Relaxed crystal structures

MgGa26N27 (F-43m), relaxed in r2SCAN:
{"group": "F-43m", "cell": {"a": 13.513}, "sites": [["Mg", "4a", 0, 0, 0], ["Ga", "48h", 0.1664, 0.1664, 0.0008], ["Ga", "24f", 0.333, 0, 0], ["Ga", "16e", 0.3331, 0.3331, 0.3331], ["Ga", "16e", 0.6667, 0.6667, 0.6667], ["N", "16e", 0.0868, 0.0868, 0.0868], ["N", "16e", 0.4166, 0.4166, 0.4166], ["N", "4d", 0.75, 0.75, 0.75], ["N", "24g", 0.0833, 0.25, 0.25], ["N", "48h", 0.0835, 0.0835, 0.75]]}

ZnGa26N27 (F-43m), relaxed in r2SCAN:
{"group": "F-43m", "cell": {"a": 13.501}, "sites": [["Zn", "4a", 0, 0, 0], ["Ga", "48h", 0.1663, 0.1663, 0.0003], ["Ga", "24f", 0.3331, 0, 0], ["Ga", "16e", 0.3332, 0.3332, 0.3332], ["Ga", "16e", 0.6667, 0.6667, 0.6667], ["N", "16e", 0.0857, 0.0857, 0.0857], ["N", "16e", 0.4167, 0.4167, 0.4167], ["N", "4d", 0.75, 0.75, 0.75], ["N", "24g", 0.0832, 0.25, 0.25], ["N", "48h", 0.0834, 0.0834, 0.75]]}

CdGa35N36 (P3m1), relaxed in r2SCAN:
{"group": "P3m1", "cell": {"a": 9.575, "c": 10.417}, "sites": [["Cd", "1a", 0, 0, 0.0032], ["Ga", "1b", "1/3", "2/3", -0.0003], ["Ga", "1c", "2/3", "1/3", 0.0002], ["Ga", "6e", 0.335, 0.0001, 0.0007], ["Ga", "1a", 0, 0, 0.4995], ["Ga", "1b", "1/3", "2/3", 0.5], ["Ga", "1c", "2/3", "1/3", 0.5], ["Ga", "6e", 0.3348, 0.0006, 0.5001], ["Ga", "3d", 0.1117, 0.8883, 0.2545], ["Ga", "3d", 0.4443, 0.5557, 0.25], ["Ga", "3d", 0.7778, 0.2222, 0.25], ["Ga", "3d", 0.1127, 0.8873, 0.7467], ["Ga", "3d", 0.4446, 0.5554, 0.7501], ["Ga", "3d", 0.7777, 0.2223, 0.75], ["N", "1a", 0, 0, 0.2103], ["N", "1b", "1/3", "2/3", 0.1878], ["N", "1c", "2/3", "1/3", 0.188], ["N", "6e", 0.333, -0.0002, 0.1887], ["N", "1a", 0, 0, 0.6894], ["N", "1b", "1/3", "2/3", 0.6884], ["N", "1c", "2/3", "1/3", 0.6884], ["N", "6e", 0.3354, 0.0012, 0.6871], ["N", "3d", 0.1123, 0.8877, 0.4422], ["N", "3d", 0.4443, 0.5557, 0.4378], ["N", "3d", 0.7776, 0.2224, 0.4378], ["N", "3d", 0.123, 0.877, 0.9302], ["N", "3d", 0.4443, 0.5557, 0.9382], ["N", "3d", 0.7778, 0.2222, 0.9386]]}

ZnGa35N36 (P3m1), relaxed in r2SCAN:
{"group": "P3m1", "cell": {"a": 9.549, "c": 10.382}, "sites": [["Zn", "1a", 0, 0, 0.0015], ["Ga", "1b", "1/3", "2/3", -0.0003], ["Ga", "1c", "2/3", "1/3", 0.0001], ["Ga", "6e", 0.3321, -0.0004, 0], ["Ga", "1a", 0, 0, 0.4995], ["Ga", "1b", "1/3", "2/3", 0.5], ["Ga", "1c", "2/3", "1/3", 0.4999], ["Ga", "6e", 0.3335, 0, 0.4999], ["Ga", "3d", 0.1105, 0.8895, 0.2503], ["Ga", "3d", 0.4444, 0.5556, 0.2498], ["Ga", "3d", 0.7779, 0.2221, 0.2498], ["Ga", "3d", 0.1112, 0.8888, 0.7505], ["Ga", "3d", 0.4445, 0.5555, 0.7503], ["Ga", "3d", 0.7778, 0.2222, 0.75], ["N", "1a", 0, 0, 0.1944], ["N", "1b", "1/3", "2/3", 0.188], ["N", "1c", "2/3", "1/3", 0.1882], ["N", "6e", 0.3333, 0, 0.1883], ["N", "1a", 0, 0, 0.6879], ["N", "1b", "1/3", "2/3", 0.6884], ["N", "1c", "2/3", "1/3", 0.6883], ["N", "6e", 0.3339, 0.0003, 0.6878], ["N", "3d", 0.1115, 0.8885, 0.4391], ["N", "3d", 0.4444, 0.5556, 0.4381], ["N", "3d", 0.7777, 0.2223, 0.4381], ["N", "3d", 0.1144, 0.8856, 0.9359], ["N", "3d", 0.4446, 0.5554, 0.9384], ["N", "3d", 0.7777, 0.2223, 0.9383]]}

CdGa32Al3N36 (P3m1), relaxed in r2SCAN:
{"group": "P3m1", "cell": {"a": 9.552, "c": 10.392}, "sites": [["Cd", "1a", 0, 0, 0.0007], ["Ga", "1b", "1/3", "2/3", -0.0004], ["Ga", "1c", "2/3", "1/3", 0.0001], ["Ga", "6e", 0.3338, -0.0006, -0.0002], ["Ga", "1a", 0, 0, 0.5024], ["Ga", "1b", "1/3", "2/3", 0.5001], ["Ga", "1c", "2/3", "1/3", 0.5001], ["Ga", "6e", 0.3344, 0.0004, 0.501], ["Ga", "3d", 0.1115, 0.8885, 0.2545], ["Ga", "3d", 0.4445, 0.5555, 0.2499], ["Ga", "3d", 0.778, 0.222, 0.2499], ["Al", "3d", 0.1119, 0.8881, 0.7459], ["Ga", "3d", 0.4447, 0.5553, 0.7498], ["Ga", "3d", 0.7784, 0.2216, 0.7498], ["N", "1a", 0, 0, 0.2081], ["N", "1b", "1/3", "2/3", 0.188], ["N", "1c", "2/3", "1/3", 0.1883], ["N", "6e", 0.3326, -0.0004, 0.1882], ["N", "1a", 0, 0, 0.6943], ["N", "1b", "1/3", "2/3", 0.6883], ["N", "1c", "2/3", "1/3", 0.6887], ["N", "6e", 0.3302, -0.0015, 0.6886], ["N", "3d", 0.1118, 0.8882, 0.4425], ["N", "3d", 0.4445, 0.5555, 0.4381], ["N", "3d", 0.7777, 0.2223, 0.4382], ["N", "3d", 0.1231, 0.8769, 0.9252], ["N", "3d", 0.4443, 0.5557, 0.9381], ["N", "3d", 0.7778, 0.2222, 0.9385]]}

ZnGa17N18 (Cm), relaxed in r2SCAN:
{"group": "Cm", "cell": {"a": 16.549, "b": 9.558, "c": 10.379, "beta": 89.83}, "sites": [["Zn", "2a", -0.0008, 0, -0.0005], ["Ga", "2a", 0.3334, 0, -0.0001], ["Ga", "2a", 0.6667, 0, 0.0002], ["Ga", "4b", -0.0002, 0.3325, -0.0003], ["Ga", "4b", 0.3338, 0.3336, -0.0003], ["Ga", "4b", 0.6667, 0.3329, 0.0013], ["Ga", "2a", -0.0004, 0, 0.4998], ["Ga", "2a", 0.3332, 0, 0.5004], ["Ga", "2a", 0.6666, 0, 0.5004], ["Ga", "4b", 0, 0.3334, 0.4999], ["Ga", "4b", 0.3332, 0.3333, 0.5], ["Ga", "4b", 0.6666, 0.3332, 0.5013], ["Ga", "2a", 0.1115, 0, 0.2507], ["Ga", "2a", 0.4445, 0, 0.2498], ["Ga", "2a", 0.7781, 0, 0.2499], ["Ga", "4b", 0.1112, 0.3335, 0.2502], ["Ga", "4b", 0.445, 0.3336, 0.2493], ["Ga", "4b", 0.7782, 0.3331, 0.2503], ["Zn", "2a", 0.1092, 0, 0.7513], ["Ga", "2a", 0.4442, 0, 0.7503], ["Ga", "2a", 0.7776, 0, 0.7497], ["Ga", "4b", 0.1109, 0.3329, 0.7504], ["Ga", "4b", 0.4442, 0.3334, 0.7502], ["Ga", "4b", 0.777, 0.3336, 0.7505], ["N", "2a", 0.0011, 0, 0.1935], ["N", "2a", 0.3335, 0, 0.1883], ["N", "2a", 0.667, 0, 0.1884], ["N", "4b", 0.0003, 0.3336, 0.1882], ["N", "4b", 0.3337, 0.3335, 0.1882], ["N", "4b", 0.6672, 0.3326, 0.1897], ["N", "2a", -0.0038, 0, 0.6855], ["N", "2a", 0.3332, 0, 0.6887], ["N", "2a", 0.6664, 0, 0.6886], ["N", "4b", 0, 0.3337, 0.6879], ["N", "4b", 0.3328, 0.3331, 0.6879], ["N", "4b", 0.6678, 0.3286, 0.6876], ["N", "2a", 0.1114, 0, 0.4394], ["N", "2a", 0.4444, 0, 0.4382], ["N", "2a", 0.7778, 0, 0.4383], ["N", "4b", 0.1111, 0.3335, 0.4382], ["N", "4b", 0.4443, 0.3326, 0.4379], ["N", "4b", 0.7779, 0.3335, 0.4384], ["N", "2a", 0.115, 0, 0.9426], ["N", "2a", 0.4446, 0, 0.9384], ["N", "2a", 0.7778, 0, 0.9382], ["N", "4b", 0.1112, 0.3335, 0.9388], ["N", "4b", 0.4429, 0.3283, 0.9358], ["N", "4b", 0.7778, 0.3333, 0.9387]]}

CuGa35N36 (P3m1), relaxed in r2SCAN:
{"group": "P3m1", "cell": {"a": 9.545, "c": 10.378}, "sites": [["Cu", "1a", 0, 0, 0.0034], ["Ga", "1b", "1/3", "2/3", 0.0001], ["Ga", "1c", "2/3", "1/3", 0.0002], ["Ga", "6e", 0.333, 0.0007, 0.0004], ["Ga", "1a", 0, 0, 0.499], ["Ga", "1b", "1/3", "2/3", 0.5001], ["Ga", "1c", "2/3", "1/3", 0.5001], ["Ga", "6e", 0.3335, 0, 0.5], ["Ga", "3d", 0.1112, 0.8888, 0.25], ["Ga", "3d", 0.4444, 0.5556, 0.25], ["Ga", "3d", 0.7778, 0.2222, 0.2502], ["Ga", "3d", 0.1107, 0.8893, 0.7496], ["Ga", "3d", 0.4445, 0.5555, 0.7501], ["Ga", "3d", 0.7778, 0.2222, 0.75], ["N", "1a", 0, 0, 0.1925], ["N", "1b", "1/3", "2/3", 0.1883], ["N", "1c", "2/3", "1/3", 0.1884], ["N", "6e", 0.3335, 0.0001, 0.1884], ["N", "1a", 0, 0, 0.6871], ["N", "1b", "1/3", "2/3", 0.6885], ["N", "1c", "2/3", "1/3", 0.6884], ["N", "6e", 0.3335, 0.0001, 0.6882], ["N", "3d", 0.1114, 0.8886, 0.4385], ["N", "3d", 0.4444, 0.5556, 0.4383], ["N", "3d", 0.7778, 0.2222, 0.4383], ["N", "3d", 0.1124, 0.8876, 0.9367], ["N", "3d", 0.4445, 0.5555, 0.9385], ["N", "3d", 0.7776, 0.2224, 0.9383]]}

CdGa39N40 (I-4), relaxed in r2SCAN:
{"group": "I-4", "cell": {"a": 10.09, "c": 18.035}, "sites": [["Cd", "2a", 0, 0, 0], ["Ga", "2b", 0, 0, 0.5], ["Ga", "8g", 0.3045, 0.1003, 0.0005], ["Ga", "8g", 0.3977, 0.7988, -0.0001], ["Ga", "4e", 0, 0, 0.2493], ["Ga", "8g", 0.2995, 0.0996, 0.2495], ["Ga", "8g", 0.0987, 0.7004, 0.2494], ["Ga", "8g", 0.2017, 0.8987, 0.1259], ["Ga", "8g", 0.1025, 0.2017, 0.1259], ["Ga", "8g", 0.4013, 0.3001, 0.1254], ["Ga", "8g", 0.7002, 0.4009, 0.1252], ["Ga", "4f", 0, 0.5, 0.125], ["Ga", "4f", 0, 0.5, 0.6254], ["N", "8g", 0.1676, 0.0554, 0.0693], ["N", "8g", 0.4544, 0.1513, 0.0629], ["N", "8g", 0.7514, 0.2516, 0.0626], ["N", "8g", 0.0506, 0.3503, 0.0626], ["N", "8g", 0.3505, 0.4494, 0.0627], ["N", "8g", 0.3515, 0.9489, 0.1885], ["N", "8g", 0.9509, 0.15, 0.1869], ["N", "8g", 0.2519, 0.2524, 0.1888], ["N", "8g", 0.5508, 0.3507, 0.188], ["N", "8g", 0.8504, 0.4499, 0.1876]]}

CdGa35Al3N39 (R3), relaxed in r2SCAN:
{"group": "R3", "cell": {"a": 11.476, "c": 23.392}, "sites": [["Cd", "3a", 0, 0, -0.0002], ["Ga", "9b", 0.078, 0.3094, -0.0002], ["Ga", "9b", 0.1536, 0.6162, 0.0002], ["Ga", "9b", 0.309, 0.2332, -0.0002], ["Ga", "9b", 0.5373, 0.155, 0.0005], ["Ga", "3a", 0, 0, 0.7794], ["Ga", "9b", 0.7444, 0.6417, 0.111], ["Ga", "9b", 0.8195, 0.9483, 0.1128], ["Ga", "9b", 0.9742, 0.5638, 0.1111], ["Ga", "9b", 0.205, 0.4871, 0.1112], ["Ga", "3a", 0, 0, 0.5557], ["Ga", "9b", 0.7445, 0.643, 0.8887], ["Al", "9b", 0.8194, 0.9485, 0.888], ["Ga", "9b", 0.973, 0.5644, 0.8896], ["Ga", "9b", 0.2049, 0.4862, 0.8894], ["N", "3a", 0, 0, 0.0924], ["N", "9b", 0.077, 0.3076, 0.0835], ["N", "9b", 0.1538, 0.6155, 0.0838], ["N", "9b", 0.3072, 0.2311, 0.0834], ["N", "9b", 0.5384, 0.1547, 0.0839], ["N", "3a", 0, 0, 0.8643], ["N", "9b", 0.745, 0.6386, 0.1945], ["N", "9b", 0.8186, 0.9477, 0.1963], ["N", "9b", 0.9708, 0.5627, 0.1946], ["N", "9b", 0.2045, 0.4871, 0.1948], ["N", "3a", 0, 0, 0.6392], ["N", "9b", 0.7447, 0.6419, 0.9725], ["N", "9b", 0.7999, 0.9426, 0.9671], ["N", "9b", 0.9728, 0.5603, 0.973], ["N", "9b", 0.2055, 0.4895, 0.9728]]}

CdGa32Al3N36 (P3), relaxed in r2SCAN:
{"group": "P3", "cell": {"a": 9.559, "c": 10.377}, "sites": [["Cd", "1a", 0, 0, 0.0007], ["Ga", "1b", "1/3", "2/3", -0.0008], ["Ga", "1c", "2/3", "1/3", -0.0002], ["Al", "3d", 0.3353, -0.0005, 0.0002], ["Ga", "3d", 0.0001, 0.6654, 0.0002], ["Ga", "1a", 0, 0, 0.4998], ["Ga", "1b", "1/3", "2/3", 0.5002], ["Ga", "1c", "2/3", "1/3", 0.5], ["Ga", "3d", 0.3347, 0.0005, 0.5001], ["Ga", "3d", -0.0006, 0.6653, 0.5001], ["Ga", "3d", 0.1128, 0.8886, 0.253], ["Ga", "3d", 0.4451, 0.556, 0.249], ["Ga", "3d", 0.7787, 0.2227, 0.2489], ["Ga", "3d", 0.113, 0.8874, 0.7487], ["Ga", "3d", 0.445, 0.5557, 0.7515], ["Ga", "3d", 0.7783, 0.2226, 0.7512], ["N", "1a", 0, 0, 0.2099], ["N", "1b", "1/3", "2/3", 0.1879], ["N", "1c", "2/3", "1/3", 0.1881], ["N", "3d", 0.3331, -0.0003, 0.184], ["N", "3d", 0.0001, 0.6669, 0.1888], ["N", "1a", 0, 0, 0.6906], ["N", "1b", "1/3", "2/3", 0.6895], ["N", "1c", "2/3", "1/3", 0.6894], ["N", "3d", 0.3352, 0.001, 0.6871], ["N", "3d", -0.0012, 0.6646, 0.6881], ["N", "3d", 0.1123, 0.8879, 0.4417], ["N", "3d", 0.4444, 0.5558, 0.4376], ["N", "3d", 0.7779, 0.2225, 0.4375], ["N", "3d", 0.1282, 0.8791, 0.9327], ["N", "3d", 0.449, 0.5577, 0.9401], ["N", "3d", 0.7832, 0.225, 0.9405]]}
